Relaxed structures: R-3c CaCO3(10-14) on P3121 GaPO4(0001)

1 cell of CaCO3(10-14) on 2 of GaPO4(0001), with [1-210] along [1-210]; the film is strained by +4.3% and −3.3% in the plane and +0.3% along its normal. The learned potential PET-MAD placed the film on the substrate, for up to three pairs of terminations. DFT then relaxed up to 6 Å on each side of the interface, with the rest of the substrate held and the rest of the film rigid, and the same atoms of each slab alone.

The strained slab of R-3c CaCO3(10-14) alone (12 C, 12 Ca and 36 O atoms), relaxed in r2SCAN+rVV10:
60
Lattice="2.4212 4.1936 0 -7.2635 4.1936 0 0 0 30.24" pbc="T T F"
O -2.266 2.333 6.971
O -3.958 7.774 6.967
C -1.706 1.386 7.6
C -5.284 3.573 7.605
O 0.211 4.382 7.558
O -4.501 4.609 7.567
Ca -2.15 4.539 7.672
Ca -5.814 6.577 7.665
O -0.646 1.588 8.326
O -2.511 6.75 8.334
O -2.315 3.895 9.874
O -5.347 7.034 9.869
Ca -0.675 0.874 10.556
Ca -4.329 2.937 10.564
C -1.262 4.034 10.603
O -5.576 4.943 10.577
O -0.612 5.141 10.56
C -4.938 6.058 10.604
O -0.861 3.076 11.358
O -3.904 6.192 11.352
O -3.748 3.364 12.809
O 1.728 4.34 12.792
C -3.376 2.403 13.591
Ca -0.334 3.452 13.601
C -6.983 4.51 13.614
O -1.555 5.461 13.557
O -6.368 5.639 13.642
Ca -3.963 5.553 13.599
O -2.4 2.576 14.405
O -4.197 7.738 14.394
O 0.276 3.836 15.833
O -3.932 4.812 15.816
O 0.048 1.74 16.581
Ca -2.361 1.832 16.623
C 0.648 2.876 16.615
Ca -5.995 3.925 16.625
C -2.959 4.982 16.638
O -2.344 6.112 16.666
O 1.624 3.048 17.429
O -2.594 4.017 17.418
O -5.473 4.308 18.876
O -0.011 5.387 18.876
C -1.398 1.325 19.624
O -0.755 2.436 19.642
C -5.073 3.349 19.628
Ca -2.009 4.441 19.66
O -3.297 6.434 19.658
Ca -5.655 6.514 19.666
O -4.025 3.489 20.363
O 1.423 4.545 20.363
O -1.46 4.809 21.909
O -5.702 5.861 21.917
Ca -0.495 0.765 22.57
Ca -4.135 2.841 22.569
C -1.054 3.816 22.646
C -4.635 6 22.648
O -1.783 2.743 22.687
O -4.071 7.169 22.695
O 0.03 3.88 23.294
O -4.141 5.026 23.285
